Relaxed structures: Pnma CaTiO3(001) on P31c Si3N4(10-10)

1 cell of CaTiO3(001) on 1 of Si3N4(10-10), with [100] along [0001]; the film is strained by +3.1% and +1.6% in the plane and −1.7% along its normal. The learned potential PET-MAD placed the film on the substrate, for up to three pairs of terminations. DFT then relaxed up to 6 Å on each side of the interface, with the rest of the substrate held and the rest of the film rigid, and the same atoms of each slab alone.

The interface (14 Ca, 48 N, 42 O, 36 Si and 14 Ti atoms), relaxed in r2SCAN+rVV10:
154
Lattice="5.6136 0 0 0 7.7442 0 0 0 51.84" pbc="T T F"
N 0.843 6.242 6.725
N 1.518 1.291 6.908
N 2.784 3.973 7.306
Si 0.678 0.008 7.416
Si 1.839 5.329 7.608
Si 1.753 2.566 7.917
Si 4.159 3.574 8.575
N 0.137 2.799 8.813
N 5.445 0 8.958
N 3.015 2.407 9.115
N 1.544 5.553 9.281
N 4.273 5.07 9.48
Si 5.596 6.179 9.735
Si 5.58 1.431 10.003
Si 2.796 5.232 10.398
Si 2.785 2.238 10.765
N 1.443 1.181 10.977
N 4.348 1.651 11.264
N 2.494 3.848 11.369
N 0.181 6.541 11.423
N 2.994 6.516 11.518
Si 1.587 7.454 11.88
Si 4.447 6.429 12.465
Si 4.447 1.629 13.008
Si 2.806 4.094 13.037
N 4.337 4.9 13.281
N 1.644 0 13.586
N 4.45 0 13.586
N 0.218 2.452 13.607
N 3.025 2.452 13.565
N 1.53 4.9 13.891
Si 5.612 4.094 14.136
Si 1.64 1.629 14.164
Si 1.64 6.429 14.708
Si 4.447 7.431 15.286
N 0.218 6.5 15.699
N 3.025 6.536 15.72
N 5.298 3.872 15.822
N 1.53 1.687 15.897
N 4.337 1.158 16.202
Si 5.612 2.301 16.473
Si 5.612 5.221 16.857
Si 2.806 1.349 17.022
Si 2.806 6.173 17.406
N 1.53 5.03 17.677
N 4.337 5.559 17.982
N 2.491 0 18.057
N 3.025 2.628 18.18
N 0.218 2.664 18.159
Si 1.64 3.558 18.593
Si 4.447 2.557 19.172
Si 2.806 0.222 19.743
Si 4.447 5.501 19.715
N 4.337 1.028 19.988
N 1.644 3.872 20.293
N 4.45 3.872 20.293
N 0.218 6.324 20.314
N 3.025 6.324 20.272
N 1.53 1.028 20.598
Si 5.612 0.222 20.842
Si 1.64 5.501 20.871
Si 1.659 2.556 21.419
Si 4.447 3.549 22
N 0.239 2.64 22.406
N 3.04 2.631 22.445
N 5.298 0.012 22.536
N 1.506 5.574 22.587
N 4.312 5.038 22.908
Si 5.594 6.178 23.172
Si 0.04 1.363 23.562
Si 2.768 5.247 23.705
Si 2.824 2.288 24.163
N 1.536 1.134 24.431
N 4.427 1.765 24.698
N 2.422 3.893 24.7
N 0.188 6.484 24.876
N 2.957 6.511 24.887
Si 1.572 7.421 25.391
Si 4.389 6.396 25.831
Si 4.384 1.634 26.431
Si 2.693 3.96 26.376
N 2.962 2.38 26.762
N 4.147 4.934 26.784
N 4.365 7.711 26.915
O 1.457 7.567 27.048
O 1.502 4.547 27.364
O 5.52 2.212 27.58
Ti 5.333 4.227 28.147
Ti 5.572 0.082 28.401
Ca 2.796 6.276 28.424
Ca 2.317 2.201 28.804
O 5.468 6.06 28.872
O 3.988 3.822 29.456
O 3.98 0.567 29.569
O 1.178 0.532 29.879
O 1.168 3.815 30.02
O 2.658 6.062 30.716
Ca 5.269 2.254 30.989
Ti 2.699 4.16 31.046
Ti 2.826 0.268 31.103
Ca 0.231 6.032 31.158
O 2.889 2.178 31.436
O 4.45 4.404 32.149
O 4.399 7.674 32.17
O 1.637 4.428 32.632
O 1.59 7.705 32.598
O 0.076 2.189 33.316
Ca 3.052 6.061 33.633
Ti 5.582 0.254 33.697
Ti 5.582 4.126 33.697
Ca 2.499 2.189 33.76
O 5.474 6.061 34.077
O 3.945 0.549 34.786
O 3.946 3.83 34.784
O 1.139 0.55 35.245
O 1.139 3.829 35.244
O 2.666 6.061 35.952
Ti 2.775 0.253 36.333
Ca 5.305 2.189 36.269
Ti 2.776 4.126 36.334
Ca 0.244 6.061 36.397
O 2.884 2.189 36.714
O 4.41 4.422 37.421
O 4.412 7.701 37.422
O 1.603 4.422 37.88
O 1.605 7.701 37.881
O 0.076 2.189 38.589
Ca 3.052 6.061 38.906
Ti 5.582 0.254 38.969
Ca 2.499 2.189 39.033
Ti 5.582 4.126 38.97
O 5.474 6.061 39.35
O 3.945 0.549 40.058
O 3.946 3.83 40.057
O 1.139 0.563 40.522
O 1.14 3.816 40.521
O 2.624 6.061 41.242
Ca 5.27 2.19 41.522
Ti 2.694 0.261 41.63
Ti 2.694 4.128 41.628
Ca 0.23 6.063 41.651
O 2.927 2.189 41.971
O 4.506 0.008 42.591
O 4.505 4.37 42.59
O 1.702 0.067 43.194
O 1.702 4.315 43.194
Ti 5.266 0.215 44.215
O 0.13 2.192 44.177
Ca 2.527 2.192 44.237
Ti 5.266 4.166 44.215
Ca 2.601 6.064 44.447
O 0.143 6.063 44.579
O 3.785 0.316 45.138
O 3.784 4.065 45.138

The strained slab of Pnma CaTiO3(001) alone (14 Ca, 42 O and 14 Ti atoms), relaxed in r2SCAN+rVV10:
70
Lattice="5.6136 0 0 0 7.7442 0 0 0 30.72" pbc="T T F"
O 1.694 0.201 6.558
O 1.694 4.189 6.556
O 5.34 2.194 7.144
Ca 2.879 2.195 7.266
Ti 0.218 0.298 7.49
Ti 0.218 4.09 7.489
Ca 2.96 6.068 7.465
O 5.373 6.067 7.54
O 3.789 0.43 8.491
O 3.79 3.958 8.49
O 0.989 0.503 9.109
O 0.99 3.885 9.107
O 2.562 6.064 9.728
Ca 5.266 2.196 10.042
Ti 2.807 0.258 10.074
Ti 2.808 4.144 10.071
Ca 0.227 6.068 10.164
O 2.872 2.192 10.44
O 4.362 4.44 11.156
O 4.362 7.692 11.158
O 1.554 4.424 11.652
O 1.555 7.707 11.653
O 0.056 2.194 12.338
Ti 5.562 0.258 12.718
Ti 5.562 4.13 12.719
Ca 3.032 6.066 12.655
Ca 2.478 2.194 12.782
O 5.454 6.066 13.099
O 3.925 0.554 13.807
O 3.926 3.835 13.806
O 1.119 0.555 14.266
O 1.119 3.833 14.266
O 2.646 6.066 14.974
Ca 5.285 2.194 15.291
Ti 2.755 0.258 15.355
Ti 2.756 4.131 15.355
Ca 0.224 6.066 15.418
O 2.864 2.194 15.735
O 4.39 4.427 16.443
O 4.391 7.706 16.444
O 1.583 4.427 16.902
O 1.585 7.706 16.903
O 0.056 2.194 17.61
Ca 3.032 6.066 17.927
Ti 5.562 0.258 17.991
Ti 5.562 4.13 17.991
Ca 2.478 2.194 18.055
O 5.454 6.066 18.372
O 3.925 0.554 19.08
O 3.926 3.835 19.079
O 1.119 0.568 19.544
O 1.12 3.821 19.543
O 2.604 6.066 20.263
Ca 5.25 2.195 20.544
Ti 2.674 4.132 20.65
Ti 2.674 0.266 20.651
Ca 0.21 6.068 20.673
O 2.907 2.194 20.993
O 4.486 0.013 21.613
O 4.485 4.375 21.612
O 1.681 0.072 22.216
O 1.682 4.32 22.215
Ti 5.245 0.22 23.237
O 0.109 2.196 23.199
Ti 5.246 4.171 23.236
Ca 2.507 2.197 23.259
Ca 2.581 6.069 23.468
O 0.123 6.068 23.601
O 3.765 0.321 24.16
O 3.764 4.069 24.159

The interface (14 Ca, 48 N, 42 O, 36 Si and 14 Ti atoms), relaxed in r2SCAN+rVV10:
154
Lattice="5.6136 0 0 0 7.7442 0 0 0 51.2" pbc="T T F"
Si 5.57 0.753 6.682
N 1.598 1.053 6.824
N 2.188 3.832 6.959
N 4.275 1.631 7.155
N 0.08 6.882 7.174
Si 2.639 2.337 7.306
N 2.951 6.314 7.531
Si 1.681 7.311 7.785
Si 2.659 4.718 8.274
Si 4.455 6.425 8.293
Si 4.406 1.581 8.973
N 4.346 4.861 8.97
N 2.893 2.305 9.123
N 0.167 2.429 9.461
N 1.585 7.73 9.454
N 4.462 7.704 9.468
N 1.467 4.974 9.588
Si 5.582 4.106 9.899
Si 1.6 1.611 9.985
Si 1.617 6.413 10.538
Si 4.442 7.4 11.14
N 3.018 6.502 11.536
N 5.298 3.872 11.631
N 0.223 6.506 11.559
N 1.53 1.687 11.707
N 4.337 1.158 12.012
Si 5.612 2.301 12.282
Si 5.612 5.221 12.666
Si 2.806 1.349 12.832
Si 2.806 6.173 13.216
N 1.53 5.03 13.487
N 4.337 5.559 13.792
N 2.491 0 13.867
N 3.025 2.628 13.99
N 0.218 2.664 13.969
Si 1.64 3.558 14.403
Si 4.447 2.557 14.981
Si 4.447 5.501 15.524
Si 2.806 0.222 15.553
N 4.337 1.028 15.797
N 1.644 3.872 16.102
N 4.45 3.872 16.102
N 0.218 6.324 16.123
N 3.025 6.324 16.082
N 1.53 1.028 16.408
Si 5.612 0.222 16.652
Si 1.64 5.501 16.681
Si 1.64 2.557 17.224
Si 4.447 3.558 17.802
N 0.218 2.628 18.215
N 3.025 2.664 18.236
N 5.298 0 18.338
N 1.53 5.559 18.413
N 4.337 5.03 18.719
Si 5.612 6.173 18.989
Si 5.612 1.349 19.373
Si 2.806 5.221 19.539
Si 2.806 2.301 19.923
N 1.53 1.158 20.193
N 4.359 1.719 20.509
N 2.521 3.884 20.608
N 0.21 6.496 20.671
N 3.033 6.497 20.671
Si 1.634 7.403 21.066
Si 4.432 6.41 21.695
Si 4.405 1.633 22.241
Si 2.781 4.112 22.333
N 4.273 4.983 22.702
N 1.625 7.734 22.724
N 2.971 2.443 22.758
N 4.41 7.742 22.76
N 0.063 2.372 23.136
N 1.528 4.873 23.242
Si 1.605 1.601 23.285
Si 1.649 6.459 23.889
Si 5.507 4.678 23.987
Si 4.452 7.302 24.432
N 0.152 6.306 24.726
Si 5.474 2.257 24.937
N 1.491 1.601 25.025
N 2.874 6.856 24.993
N 4.406 1.011 25.405
N 5.186 3.807 25.442
Si 2.727 0.701 25.725
O 2.541 4.146 26.897
O 2.475 0.547 27.284
Ca 1.256 6.069 27.292
O 4.449 6.219 27.567
Ti 4.073 4.281 27.656
Ca 1.255 2.486 27.915
Ti 4.329 0.337 28.146
O 4.538 2.308 28.072
O 0.453 0.135 28.893
O 0.567 4.52 28.888
O 3.34 4.444 29.411
O 3.44 0.149 29.651
O 1.749 2.302 30.121
Ti 1.625 4.35 30.421
Ca 4.728 6.052 30.405
Ti 1.571 0.443 30.537
Ca 4.135 2.426 30.54
O 1.511 6.216 30.861
O 0.006 3.998 31.55
O 5.611 0.73 31.558
O 2.83 3.991 32.018
O 2.743 0.705 32.078
O 4.314 6.228 32.727
Ca 1.339 2.356 33.044
Ti 4.421 0.42 33.108
Ti 4.422 4.293 33.108
Ca 1.892 6.228 33.172
O 4.53 2.356 33.489
O 0.445 0.125 34.196
O 0.445 4.588 34.197
O 3.251 0.123 34.655
O 3.252 4.589 34.656
O 1.725 2.356 35.364
Ti 1.615 0.421 35.745
Ti 1.616 4.292 35.744
Ca 4.699 6.228 35.68
Ca 4.146 2.356 35.808
O 1.507 6.228 36.125
O 5.594 0.717 36.833
O 5.592 3.996 36.834
O 2.787 0.717 37.291
O 2.786 3.996 37.292
O 4.314 6.228 38
Ca 1.339 2.356 38.317
Ti 4.421 0.42 38.381
Ti 4.422 4.293 38.38
Ca 1.892 6.228 38.444
O 4.53 2.356 38.761
O 0.445 0.125 39.468
O 0.445 4.588 39.47
O 3.251 0.111 39.932
O 3.252 4.602 39.933
O 1.766 2.356 40.653
Ca 4.734 6.229 40.934
Ti 1.696 0.422 41.04
Ti 1.697 4.3 41.041
Ca 4.16 2.358 41.063
O 1.464 6.228 41.383
O 5.498 0.665 42.001
O 5.498 4.047 42.003
O 2.689 0.61 42.605
O 2.689 4.106 42.606
Ti 4.738 0.461 43.626
Ti 4.738 4.254 43.627
Ca 1.863 6.231 43.649
O 4.261 6.231 43.589
Ca 1.789 2.359 43.858
O 4.247 2.358 43.99
O 0.606 0.359 44.549
O 0.606 4.355 44.55
